Relaxed structures: Fm-3m KCl(100) on Pnma GeS(100)

4 cells of KCl(100) on 5 of GeS(100), with [011] along [001]; the film is strained by +2.0% and −0.1% in the plane and +0.0% along its normal. The learned potential PET-MAD placed the film on the substrate, for up to three pairs of terminations. DFT then relaxed up to 6 Å on each side of the interface, with the rest of the substrate held and the rest of the film rigid, and the same atoms of each slab alone.

The interface (24 Cl, 50 Ge, 24 K and 50 S atoms), relaxed in r2SCAN+rVV10:
148
Lattice="0 4.4093 0 -18.0104 0 0 0 0 56" pbc="T T F"
Ge -15.31 2.646 6.698
Ge -11.707 2.646 6.698
Ge -8.105 2.646 6.698
Ge -4.503 2.646 6.698
Ge -0.901 2.646 6.698
S -17.108 4.247 7.009
S -13.505 4.247 7.009
S -9.903 4.247 7.009
S -6.301 4.247 7.009
S -2.699 4.247 7.009
S -15.305 2.056 9.04
S -11.703 2.056 9.04
S -8.101 2.056 9.04
S -4.499 2.056 9.04
S -0.897 2.056 9.04
Ge -17.107 0.457 9.341
Ge -13.505 0.457 9.341
Ge -9.902 0.457 9.341
Ge -6.3 0.457 9.341
Ge -2.698 0.457 9.341
Ge -15.309 3.83 12.063
Ge -11.707 3.83 12.063
Ge -8.105 3.83 12.063
Ge -4.503 3.83 12.063
Ge -0.901 3.83 12.063
S -17.11 2.235 12.358
S -13.508 2.235 12.358
S -9.906 2.235 12.358
S -6.304 2.235 12.358
S -2.702 2.235 12.358
S -15.309 0.03 14.428
S -11.707 0.03 14.428
S -8.105 0.03 14.428
S -4.503 0.03 14.428
S -0.901 0.03 14.428
Ge -17.11 1.626 14.723
Ge -13.508 1.626 14.723
Ge -9.906 1.626 14.723
Ge -6.304 1.626 14.723
Ge -2.702 1.626 14.723
Ge -15.309 2.784 17.322
Ge -11.707 2.784 17.322
Ge -8.105 2.784 17.322
Ge -4.503 2.784 17.322
Ge -0.901 2.784 17.322
S -17.11 4.379 17.618
S -13.508 4.379 17.618
S -9.906 4.379 17.618
S -6.304 4.379 17.618
S -2.702 4.379 17.618
S -15.309 2.174 19.687
S -11.707 2.174 19.687
S -8.105 2.174 19.687
S -4.503 2.174 19.687
S -0.901 2.174 19.687
Ge -17.11 0.579 19.983
Ge -13.508 0.579 19.983
Ge -9.906 0.579 19.983
Ge -6.304 0.579 19.983
Ge -2.702 0.579 19.983
Ge -15.309 3.83 22.582
Ge -11.707 3.83 22.582
Ge -8.105 3.83 22.582
Ge -4.503 3.83 22.582
Ge -0.901 3.83 22.582
S -17.11 2.235 22.877
S -13.508 2.235 22.877
S -9.906 2.235 22.877
S -6.304 2.235 22.877
S -2.702 2.235 22.877
S -15.309 0.03 24.947
S -11.707 0.03 24.947
S -8.105 0.03 24.947
S -4.503 0.03 24.947
S -0.901 0.03 24.947
Ge -17.11 1.626 25.242
Ge -13.508 1.626 25.242
Ge -9.906 1.626 25.242
Ge -6.304 1.626 25.242
Ge -2.702 1.626 25.242
Ge -15.296 2.688 27.948
Ge -4.514 2.689 27.945
Ge -0.901 2.688 27.928
Ge -11.698 2.686 27.985
Ge -8.113 2.686 27.985
S -17.109 4.288 28.223
S -13.504 4.289 28.218
S -9.906 4.289 28.221
S -6.306 4.289 28.219
S -2.702 4.29 28.223
S -15.316 2.072 30.305
S -4.492 2.074 30.303
S -0.899 2.079 30.277
S -11.711 2.06 30.359
S -8.096 2.061 30.359
Ge -9.903 0.442 30.61
Ge -17.122 0.481 30.552
Ge -13.531 0.454 30.583
Ge -6.277 0.455 30.583
Ge -2.688 0.482 30.552
Cl -0.886 0.948 33.716
Cl -14.393 1 33.724
Cl -9.891 1.049 33.728
Cl -5.388 0.998 33.725
K -16.649 3.158 33.672
K -12.146 3.213 33.659
K -7.635 3.212 33.661
K -3.134 3.158 33.674
K -14.394 0.983 36.814
K -9.892 0.988 36.819
K -5.389 0.983 36.815
K -0.886 0.978 36.809
Cl -16.643 3.184 36.791
Cl -12.141 3.192 36.785
Cl -7.643 3.192 36.786
Cl -3.14 3.184 36.792
Cl -14.394 0.981 39.913
Cl -9.892 0.981 39.913
Cl -5.389 0.981 39.913
Cl -0.887 0.981 39.913
K -16.646 3.186 39.913
K -12.143 3.186 39.913
K -7.64 3.186 39.913
K -3.138 3.186 39.913
K -14.394 0.981 43.034
K -9.892 0.981 43.034
K -5.389 0.981 43.034
K -0.887 0.981 43.034
Cl -16.646 3.186 43.034
Cl -12.143 3.186 43.034
Cl -7.64 3.186 43.034
Cl -3.138 3.186 43.034
Cl -14.4 0.98 46.156
Cl -9.897 0.98 46.156
Cl -5.394 0.98 46.156
Cl -0.892 0.98 46.156
K -16.634 3.194 46.158
K -12.132 3.194 46.158
K -7.629 3.194 46.158
K -3.127 3.194 46.158
K -14.394 0.981 49.255
K -9.892 0.981 49.255
K -5.389 0.981 49.255
K -0.887 0.981 49.255
Cl -16.647 3.184 49.272
Cl -12.144 3.184 49.272
Cl -7.641 3.184 49.272
Cl -3.139 3.184 49.272

The strained slab of Fm-3m KCl(100) alone (24 Cl and 24 K atoms), relaxed in r2SCAN+rVV10:
48
Lattice="0 4.4093 0 -18.0104 0 0 0 0 28.8" pbc="T T F"
Cl -14.406 0.979 6.617
Cl -9.903 0.982 6.604
Cl -5.407 0.986 6.612
Cl -0.901 0.985 6.615
K -16.651 3.182 6.63
K -12.156 3.182 6.637
K -7.659 3.19 6.639
K -3.152 3.195 6.633
K -14.402 0.975 9.724
K -9.887 0.974 9.717
K -5.378 0.98 9.718
K -0.886 0.985 9.717
Cl -16.653 3.185 9.721
Cl -12.147 3.18 9.716
Cl -7.633 3.184 9.717
Cl -3.138 3.187 9.725
Cl -14.395 0.978 12.837
Cl -9.892 0.978 12.837
Cl -5.39 0.978 12.837
Cl -0.887 0.978 12.837
K -16.646 3.183 12.837
K -12.144 3.183 12.837
K -7.641 3.183 12.837
K -3.138 3.183 12.837
K -14.395 0.978 15.958
K -9.892 0.978 15.958
K -5.39 0.978 15.958
K -0.887 0.978 15.958
Cl -16.646 3.183 15.958
Cl -12.144 3.183 15.958
Cl -7.641 3.183 15.958
Cl -3.138 3.183 15.958
Cl -14.4 0.977 19.079
Cl -9.898 0.977 19.079
Cl -5.395 0.977 19.079
Cl -0.892 0.977 19.079
K -16.635 3.191 19.081
K -12.133 3.191 19.081
K -7.63 3.191 19.081
K -3.127 3.191 19.081
K -14.395 0.978 22.179
K -9.892 0.978 22.179
K -5.39 0.978 22.179
K -0.887 0.978 22.179
Cl -16.647 3.181 22.196
Cl -12.145 3.181 22.196
Cl -7.642 3.181 22.196
Cl -3.14 3.181 22.196
